Relaxed surfaces of Ca2C3N2 (C2/m)

Miller indices refer to the conventional cell with roughly a = 6.5 Å, b = 3.7 Å, c = 8.8 Å, beta = 100.7°. A slab's termination, or an adsorbate's site, needn't be the most stable one. Unless it was free, the lattice is the bulk crystal's, which may come from another functional.

A (10-1) slab (12 C, 8 Ca and 8 N atoms), relaxed in PBEsol:
28
Lattice="3.6941 0 0 0 10.1196 0 0 0 24.6682" pbc="T T F"
N 0 9.012 7.903
C 0 5.755 7.987
Ca 1.847 7.509 8.034
C 0 4.503 8.062
C 0 0.059 8.273
Ca 1.847 2.815 8.462
N 0 1.238 8.675
N 1.847 7.224 10.429
Ca 0 5.636 10.654
C 1.847 3.895 10.883
C 1.847 2.65 11.028
C 1.847 8.328 10.982
Ca 0 0.891 11.157
N 1.847 9.433 11.529
N 0 5.45 13.139
Ca 1.847 3.873 13.511
C 0 2.114 13.641
C 0 6.555 13.686
C 0 0.869 13.785
Ca 1.847 9.247 14.014
N 0 7.66 14.239
N 1.847 3.526 15.993
Ca 0 1.949 16.206
C 1.847 4.705 16.395
C 1.847 0.261 16.606
Ca 0 7.374 16.634
C 1.847 9.129 16.681
N 1.847 5.872 16.766

A (111) slab (12 C, 8 Ca and 8 N atoms), relaxed in PBEsol with the first 14 atoms held:
28
Lattice="3.8087 0 0 0.7086 9.3632 0 0 0 24.9307" pbc="T T F"
N 2.669 6.929 10.458
C 2.034 2.986 10.619
Ca 0.771 5.429 10.947
Ca 0.164 1.29 11.036
C 2.726 8.041 10.991
C 2.709 3.734 11.364
N 2.783 9.154 11.525
N 0.877 5.607 13.406
C 0.243 1.664 13.566
Ca 2.788 4.107 13.894
C 0.934 6.719 13.939
Ca 2.89 9.331 13.984
C 0.917 2.412 14.312
N 0.992 7.832 14.473
C 3.785 4.332 7.699
N 0.694 8.226 7.758
C 0.014 0.026 8.142
Ca 2.595 6.808 8.068
Ca 1.947 2.7 8.159
C 0.731 5.107 8.341
N 3.854 1.207 8.542
N 2.906 4.191 16.389
C 2.22 0.291 16.59
Ca 1.005 2.698 16.772
C 2.938 5.371 16.789
Ca 1.065 7.953 16.863
C 2.975 1.065 17.232
N 2.966 6.535 17.173
